Relaxed structures from a DFT study of these cases:
- the reaction Al(HCOO)2* + F* + HCOOH(g) → Al(HCOO)3* + HF(g) at a top Al atom (originally bonded to 2 O and 2 F) on amorphous Al2O3 with 7.2 F per nm²
- the reaction Al(HCOO)3* → Al vacancy + Al(HCOO)3(g) at a top Al atom (originally bonded to 2 O and 2 F) on amorphous Al2O3 with 7.2 F per nm²
- the reaction Al* + 3 F* → Al vacancy + AlF3(g) at a top Al atom (originally bonded to 2 O and 2 F) on amorphous Al2O3 with 7.2 F per nm²
- the reaction Al* + 3 F* + 3 HCOOH(g) → Al vacancy + Al(HCOO)3(g) + 3 HF(g) at a top Al atom (originally bonded to 2 O and 2 F) on amorphous Al2O3 with 7.2 F per nm²
- a top Al atom (originally bonded to 2 O and 2 F) carrying 2 HCOO (the surface has 2 F fewer) on amorphous Al2O3 with 7.2 F per nm²
- a top Al atom (originally bonded to 2 O and 2 F) carrying 3 HCOO (the surface has 3 F fewer) on amorphous Al2O3 with 7.2 F per nm²

They can include metastable forms and reference structures, such as a clean host or a free molecule. Learned potentials proposed many of the starting structures, and made any amorphous part.

A slab (Al36C3F5H9O59), relaxed in r2SCAN+rVV10 with the first 52 atoms held:
112
Lattice="10.3634 0 0 -0.0736 10.699 0 0 0 30" pbc="T T F"
H 0.559 4.656 6
H 9.607 0.713 6.199
H 5.632 10.403 6.731
O 0.467 5.129 6.829
O 9.748 10.666 6.761
H 9.216 6.821 7.071
O 5.081 10.394 7.52
H 5.85 3.325 7.611
H 1.074 0.032 7.696
O 8.667 6.339 7.703
O 9.895 2.857 7.856
O 7.309 9.059 7.923
O 7.394 1.112 8.008
O 5.21 2.731 8.013
O 2.407 3.369 8.13
Al 9.449 4.684 8.081
Al 1.776 5.05 8.104
O 2.843 6.349 8.106
Al 8.641 10.293 8.097
O 1.708 0.529 8.281
Al 1.059 2.227 8.485
Al 5.694 1.061 8.626
O 7.882 4.029 8.639
O 9.609 8.793 8.656
Al 8.473 2.212 8.85
Al 5.698 9.097 8.78
Al 8.071 7.672 8.858
O 3.776 9.044 9.201
Al 3.864 3.176 9.336
O 0.419 4.942 9.326
O 9.387 0.712 9.424
Al 3.141 7.388 9.432
O 4.031 1.361 9.509
O 6.329 7.542 9.528
Al 2.936 10.63 9.5
O 5.972 10.427 9.972
Al 6.879 4.149 10.114
O 0.801 2.328 10.245
O 5.134 4.168 10.174
Al 10.305 8.272 10.16
O 1.593 7.613 10.329
O 9.011 7.104 10.36
O 7.605 2.534 10.503
O 2.728 4.054 10.619
Al 0.226 0.58 10.739
O 4.096 6.629 10.674
Al 0.954 4.024 10.781
O 1.936 10.629 10.955
O 7.274 5.504 11.122
Al 5.875 6.843 11.183
O 9.971 9.604 11.252
Al 4.009 4.947 11.604
Al 5.989 10.031 11.601
Al 8.884 5.888 11.677
O 10.009 4.47 11.913
Al 8.059 1.819 12.063
Al 1.937 7.334 12.057
O 9.784 1.307 12.22
O 6.396 8.397 12.226
O 4.439 10.5 12.277
O 2.311 5.711 12.389
O 6.957 0.512 12.56
O 5.281 5.858 12.553
O 0.248 7.494 12.679
Al 2.661 10.442 12.774
Al 10.022 9.193 12.936
O 2.716 8.536 13.116
O 7.885 3.165 13.171
O 2.37 1.611 13.316
O 3.786 4.112 13.433
O 8.59 5.872 13.488
Al 0.626 1.347 13.57
O 0.848 10.298 13.613
Al 5.369 0.331 13.775
Al 9.53 4.15 13.777
Al 6.988 8.481 13.993
O 8.769 8.568 13.979
O 5.222 2.037 14.137
Al 2.291 5.079 14.061
Al 5.028 5.766 14.247
Al 3.497 2.58 14.345
Al 9.963 6.874 14.309
O 0.534 5.318 14.369
O 10.241 2.592 14.516
Al 6.702 2.996 14.481
F 3.656 10.504 14.463
O 3.402 6.363 14.808
O 6.393 6.996 14.767
Al 2.733 8.007 14.836
O 6.292 9.944 14.81
O 6.101 4.569 15.028
Al 7.597 5.646 15.069
F 2.34 3.708 15.24
F 0.971 7.792 15.17
O 8.566 4.153 15.424
O 7.495 1.755 15.491
F 8.902 6.695 15.808
Al 9.088 2.469 15.905
O 3.43 1.762 16.099
O 9.928 0.721 16.239
F 3.188 8.757 16.239
Al 6.893 0.293 16.277
C 9.456 10.252 16.478
H 10.218 9.477 16.611
O 8.252 9.881 16.577
O 5.189 0.545 16.778
C 3.977 0.896 16.808
H 3.356 0.392 17.556
O 8.905 2.645 17.728
O 7.347 1.038 18.053
C 8.109 1.952 18.434
H 8.098 2.197 19.503

A slab (Al36C3F5H9O59), relaxed in r2SCAN+rVV10 with the first 52 atoms held:
112
Lattice="10.3634 0 0 -0.0736 10.699 0 0 0 30" pbc="T T F"
H 0.559 4.656 6
H 9.607 0.713 6.199
H 5.632 10.403 6.731
O 0.467 5.129 6.829
O 9.748 10.666 6.761
H 9.216 6.821 7.071
O 5.081 10.394 7.52
H 5.85 3.325 7.611
H 1.074 0.032 7.696
O 8.667 6.339 7.703
O 9.895 2.857 7.856
O 7.309 9.059 7.923
O 7.394 1.112 8.008
O 5.21 2.731 8.013
O 2.407 3.369 8.13
Al 9.449 4.684 8.081
Al 1.776 5.05 8.104
O 2.843 6.349 8.106
Al 8.641 10.293 8.097
O 1.708 0.529 8.281
Al 1.059 2.227 8.485
Al 5.694 1.061 8.626
O 7.882 4.029 8.639
O 9.609 8.793 8.656
Al 8.473 2.212 8.85
Al 5.698 9.097 8.78
Al 8.071 7.672 8.858
O 3.776 9.044 9.201
Al 3.864 3.176 9.336
O 0.419 4.942 9.326
O 9.387 0.712 9.424
Al 3.141 7.388 9.432
O 4.031 1.361 9.509
O 6.329 7.542 9.528
Al 2.936 10.63 9.5
O 5.972 10.427 9.972
Al 6.879 4.149 10.114
O 0.801 2.328 10.245
O 5.134 4.168 10.174
Al 10.305 8.272 10.16
O 1.593 7.613 10.329
O 9.011 7.104 10.36
O 7.605 2.534 10.503
O 2.728 4.054 10.619
Al 0.226 0.58 10.739
O 4.096 6.629 10.674
Al 0.954 4.024 10.781
O 1.936 10.629 10.955
O 7.274 5.504 11.122
Al 5.875 6.843 11.183
O 9.971 9.604 11.252
Al 4.009 4.947 11.604
Al 5.942 10.05 11.616
Al 8.883 5.885 11.681
O 10.01 4.47 11.885
Al 1.984 7.337 12.035
Al 8.172 1.909 12.075
O 6.384 8.423 12.192
O 9.852 1.283 12.29
O 7.042 0.569 12.427
O 2.365 5.735 12.414
O 5.282 5.837 12.555
O 4.497 10.596 12.592
O 0.332 7.528 12.699
Al 2.623 10.45 12.704
Al 10.058 9.189 12.922
O 2.841 8.567 13.004
O 7.936 3.172 13.258
O 3.719 3.978 13.305
O 2.468 1.431 13.546
O 8.699 5.922 13.465
O 0.943 10.226 13.536
Al 5.792 0.605 13.7
Al 0.632 1.269 13.794
Al 9.531 4.244 13.774
Al 7.055 8.487 13.924
O 8.809 8.648 13.987
Al 2.376 5.018 14.066
O 5.42 2.179 14.246
Al 5.169 5.847 14.265
Al 10.052 6.846 14.292
Al 3.631 2.543 14.368
O 0.632 5.312 14.396
O 10.333 2.764 14.454
Al 6.919 3.149 14.748
O 6.461 7.045 14.687
Al 2.84 7.985 14.694
O 6.438 10.031 14.681
O 3.499 6.351 14.788
O 6.077 4.658 15.203
F 1.135 7.807 15.159
F 2.602 3.674 15.356
O 8.48 4.184 15.495
O 10.163 0.69 15.577
Al 7.522 5.808 15.607
O 7.634 1.719 15.711
F 3.501 9.154 15.665
F 9.096 6.752 15.808
Al 9.269 2.542 15.914
O 3.71 1.431 16.018
Al 7.085 -0.001 16.247
C 9.82 10.426 16.347
H 0.239 9.691 16.562
O 6.814 8.764 16.862
O 8.706 10.276 16.902
O 5.541 0.539 17.008
C 4.326 0.914 16.966
O 6.99 6.544 17.24
F 9.834 2.561 17.473
C 6.711 7.741 17.57
H 3.768 0.76 17.899
H 6.332 7.853 18.596

A slab (Al36C3F5H9O59), relaxed in r2SCAN+rVV10 with the first 52 atoms held:
112
Lattice="10.3634 0 0 -0.0736 10.699 0 0 0 30" pbc="T T F"
H 0.559 4.656 6
H 9.607 0.713 6.199
H 5.632 10.403 6.731
O 0.467 5.129 6.829
O 9.748 10.666 6.761
H 9.216 6.821 7.071
O 5.081 10.394 7.52
H 5.85 3.325 7.611
H 1.074 0.032 7.696
O 8.667 6.339 7.703
O 9.895 2.857 7.856
O 7.309 9.059 7.923
O 7.394 1.112 8.008
O 5.21 2.731 8.013
O 2.407 3.369 8.13
Al 9.449 4.684 8.081
Al 1.776 5.05 8.104
O 2.843 6.349 8.106
Al 8.641 10.293 8.097
O 1.708 0.529 8.281
Al 1.059 2.227 8.485
Al 5.694 1.061 8.626
O 7.882 4.029 8.639
O 9.609 8.793 8.656
Al 8.473 2.212 8.85
Al 5.698 9.097 8.78
Al 8.071 7.672 8.858
O 3.776 9.044 9.201
Al 3.864 3.176 9.336
O 0.419 4.942 9.326
O 9.387 0.712 9.424
Al 3.141 7.388 9.432
O 4.031 1.361 9.509
O 6.329 7.542 9.528
Al 2.936 10.63 9.5
O 5.972 10.427 9.972
Al 6.879 4.149 10.114
O 0.801 2.328 10.245
O 5.134 4.168 10.174
Al 10.305 8.272 10.16
O 1.593 7.613 10.329
O 9.011 7.104 10.36
O 7.605 2.534 10.503
O 2.728 4.054 10.619
Al 0.226 0.58 10.739
O 4.096 6.629 10.674
Al 0.954 4.024 10.781
O 1.936 10.629 10.955
O 7.274 5.504 11.122
Al 5.875 6.843 11.183
O 9.971 9.604 11.252
Al 4.009 4.947 11.604
Al 8.888 5.88 11.677
Al 5.932 10.095 11.652
O 10.014 4.466 11.881
Al 1.987 7.342 12.037
Al 8.121 1.873 12.09
O 6.391 8.431 12.189
O 9.824 1.263 12.287
O 2.344 5.741 12.399
O 6.97 0.588 12.529
O 5.279 5.843 12.562
O 4.468 10.557 12.639
O 0.332 7.505 12.682
Al 2.616 10.411 12.703
Al 10.066 9.164 12.916
O 2.838 8.531 13.079
O 7.956 3.174 13.245
O 3.681 3.983 13.164
O 2.447 1.42 13.467
O 8.702 5.895 13.465
O 0.945 10.206 13.527
Al 9.53 4.214 13.75
Al 0.617 1.251 13.763
Al 5.672 0.512 13.911
Al 7.097 8.44 13.9
Al 2.369 4.986 14.022
O 8.851 8.581 13.996
O 5.421 2.236 14.149
Al 3.664 2.547 14.084
Al 5.199 5.848 14.273
Al 10.049 6.825 14.287
O 10.339 2.742 14.441
O 0.643 5.271 14.393
Al 6.926 3.119 14.717
O 6.485 7.023 14.701
Al 2.818 7.878 14.747
O 6.551 9.943 14.712
O 3.499 6.249 14.782
O 6.093 4.633 15.181
F 1.101 7.755 15.161
F 2.738 3.487 15.284
O 4.353 0.499 15.433
O 8.481 4.138 15.495
O 10.263 0.667 15.566
Al 7.543 5.759 15.605
O 7.655 1.649 15.681
F 9.115 6.688 15.813
Al 9.271 2.52 15.896
F 3.453 8.798 15.962
Al 7.214 10.561 16.253
C 10.005 10.471 16.432
C 4.611 0.433 16.661
H 0.486 9.85 16.75
O 7.091 8.653 16.85
O 8.893 10.269 16.974
O 5.755 0.254 17.171
O 7.017 6.442 17.254
H 3.782 0.562 17.363
F 9.851 2.512 17.451
C 6.83 7.662 17.56
H 6.391 7.827 18.554

A slab (Al36C3F5H9O59), relaxed in r2SCAN+rVV10 with the first 52 atoms held:
112
Lattice="10.3634 0 0 -0.0736 10.699 0 0 0 30" pbc="T T F"
H 0.559 4.656 6
H 9.607 0.713 6.199
H 5.632 10.403 6.731
O 0.467 5.129 6.829
O 9.748 10.666 6.761
H 9.216 6.821 7.071
O 5.081 10.394 7.52
H 5.85 3.325 7.611
H 1.074 0.032 7.696
O 8.667 6.339 7.703
O 9.895 2.857 7.856
O 7.309 9.059 7.923
O 7.394 1.112 8.008
O 5.21 2.731 8.013
O 2.407 3.369 8.13
Al 9.449 4.684 8.081
Al 1.776 5.05 8.104
O 2.843 6.349 8.106
Al 8.641 10.293 8.097
O 1.708 0.529 8.281
Al 1.059 2.227 8.485
Al 5.694 1.061 8.626
O 7.882 4.029 8.639
O 9.609 8.793 8.656
Al 8.473 2.212 8.85
Al 5.698 9.097 8.78
Al 8.071 7.672 8.858
O 3.776 9.044 9.201
Al 3.864 3.176 9.336
O 0.419 4.942 9.326
O 9.387 0.712 9.424
Al 3.141 7.388 9.432
O 4.031 1.361 9.509
O 6.329 7.542 9.528
Al 2.936 10.63 9.5
O 5.972 10.427 9.972
Al 6.879 4.149 10.114
O 0.801 2.328 10.245
O 5.134 4.168 10.174
Al 10.305 8.272 10.16
O 1.593 7.613 10.329
O 9.011 7.104 10.36
O 7.605 2.534 10.503
O 2.728 4.054 10.619
Al 0.226 0.58 10.739
O 4.096 6.629 10.674
Al 0.954 4.024 10.781
O 1.936 10.629 10.955
O 7.274 5.504 11.122
Al 5.875 6.843 11.183
O 9.971 9.604 11.252
Al 4.009 4.947 11.604
Al 5.934 10.082 11.644
Al 8.885 5.883 11.678
O 10.037 4.492 11.907
Al 1.984 7.358 12.047
Al 8.066 1.843 12.075
O 9.781 1.294 12.214
O 6.364 8.437 12.233
O 2.363 5.759 12.421
O 4.442 10.556 12.508
O 6.964 0.545 12.56
O 5.283 5.875 12.576
O 0.321 7.518 12.715
Al 2.617 10.475 12.693
Al 10.042 9.199 12.94
O 2.333 1.599 13.09
O 2.779 8.579 13.091
O 7.986 3.189 13.184
O 3.726 3.982 13.195
Al 0.637 1.352 13.534
O 8.688 5.882 13.502
O 0.881 10.302 13.609
Al 9.586 4.133 13.758
Al 5.517 0.488 13.91
Al 3.626 2.443 14.042
Al 2.411 4.962 14.028
Al 7.03 8.58 13.994
O 8.788 8.602 13.952
O 5.429 2.23 14.109
Al 5.191 5.898 14.288
Al 10.107 6.817 14.312
O 0.657 5.236 14.386
O 10.334 2.619 14.496
Al 6.911 3.082 14.615
F 3.817 0.653 14.757
O 3.5 6.281 14.806
O 6.506 7.076 14.774
Al 2.829 7.926 14.756
O 6.366 10.014 14.858
O 6.201 4.665 15.051
Al 7.705 5.709 15.093
F 2.664 3.429 15.22
F 1.109 7.729 15.193
O 8.599 4.14 15.408
O 7.652 1.731 15.566
F 9.052 6.694 15.806
Al 9.243 2.47 15.945
F 3.474 8.916 15.899
O 10.218 0.848 16.283
Al 7.116 0.219 16.451
O 8.611 9.926 16.483
C 9.788 10.349 16.453
H 0.225 9.611 16.578
O 5.36 0.849 16.961
O 6.099 9.644 17.591
C 5.139 10.458 17.596
O 9.164 2.783 17.741
H 4.211 10.244 18.13
O 7.773 1.058 18.166
C 8.46 2.038 18.501
H 8.479 2.31 19.564

A slab (Al36C3F5H9O59), relaxed in r2SCAN+rVV10 with the first 52 atoms held:
112
Lattice="10.3634 0 0 -0.0736 10.699 0 0 0 30" pbc="T T F"
H 0.559 4.656 6
H 9.607 0.713 6.199
H 5.632 10.403 6.731
O 0.467 5.129 6.829
O 9.748 10.666 6.761
H 9.216 6.821 7.071
O 5.081 10.394 7.52
H 5.85 3.325 7.611
H 1.074 0.032 7.696
O 8.667 6.339 7.703
O 9.895 2.857 7.856
O 7.309 9.059 7.923
O 7.394 1.112 8.008
O 5.21 2.731 8.013
O 2.407 3.369 8.13
Al 9.449 4.684 8.081
Al 1.776 5.05 8.104
O 2.843 6.349 8.106
Al 8.641 10.293 8.097
O 1.708 0.529 8.281
Al 1.059 2.227 8.485
Al 5.694 1.061 8.626
O 7.882 4.029 8.639
O 9.609 8.793 8.656
Al 8.473 2.212 8.85
Al 5.698 9.097 8.78
Al 8.071 7.672 8.858
O 3.776 9.044 9.201
Al 3.864 3.176 9.336
O 0.419 4.942 9.326
O 9.387 0.712 9.424
Al 3.141 7.388 9.432
O 4.031 1.361 9.509
O 6.329 7.542 9.528
Al 2.936 10.63 9.5
O 5.972 10.427 9.972
Al 6.879 4.149 10.114
O 0.801 2.328 10.245
O 5.134 4.168 10.174
Al 10.305 8.272 10.16
O 1.593 7.613 10.329
O 9.011 7.104 10.36
O 7.605 2.534 10.503
O 2.728 4.054 10.619
Al 0.226 0.58 10.739
O 4.096 6.629 10.674
Al 0.954 4.024 10.781
O 1.936 10.629 10.955
O 7.274 5.504 11.122
Al 5.875 6.843 11.183
O 9.971 9.604 11.252
Al 4.009 4.947 11.604
Al 5.934 10.05 11.618
Al 8.878 5.898 11.702
O 10.018 4.493 11.893
Al 1.983 7.337 12.031
Al 8.173 1.893 12.065
O 6.379 8.424 12.195
O 9.846 1.27 12.288
O 7.04 0.564 12.434
O 2.374 5.741 12.412
O 5.284 5.832 12.556
O 4.495 10.6 12.592
O 0.319 7.508 12.68
Al 2.622 10.446 12.698
Al 10.055 9.181 12.922
O 2.852 8.557 12.998
O 7.959 3.168 13.242
O 3.701 3.966 13.286
O 2.451 1.416 13.535
O 8.683 5.892 13.518
O 0.958 10.195 13.52
Al 5.792 0.607 13.709
Al 0.608 1.219 13.801
Al 9.574 4.239 13.772
Al 7.053 8.51 13.935
O 8.807 8.601 13.964
Al 2.387 5.019 14.057
O 5.389 2.188 14.23
Al 3.603 2.534 14.342
Al 5.183 5.87 14.266
Al 10.074 6.861 14.294
O 0.041 2.78 14.425
O 0.649 5.32 14.389
Al 6.901 3.144 14.697
O 6.468 7.059 14.685
Al 2.849 7.98 14.685
O 6.397 10.023 14.699
O 3.512 6.345 14.789
F 1.15 7.803 15.141
O 6.124 4.673 15.169
F 10.029 0.68 15.356
F 2.619 3.682 15.361
O 8.511 4.094 15.507
Al 7.599 5.793 15.502
O 7.583 1.65 15.561
Al 9.239 2.36 15.728
F 3.553 9.113 15.671
F 9.166 6.7 15.819
O 3.635 1.404 15.99
Al 7.05 0.022 16.285
O 7.287 8.836 16.692
C 4.2 0.734 16.869
O 5.438 0.453 16.974
O 7.09 6.636 17.172
C 6.951 7.863 17.425
O 9.501 2.125 17.523
H 3.572 0.348 17.681
O 8.114 0.358 17.803
C 8.936 1.22 18.197
H 6.484 8.097 18.393
H 9.202 1.185 19.26
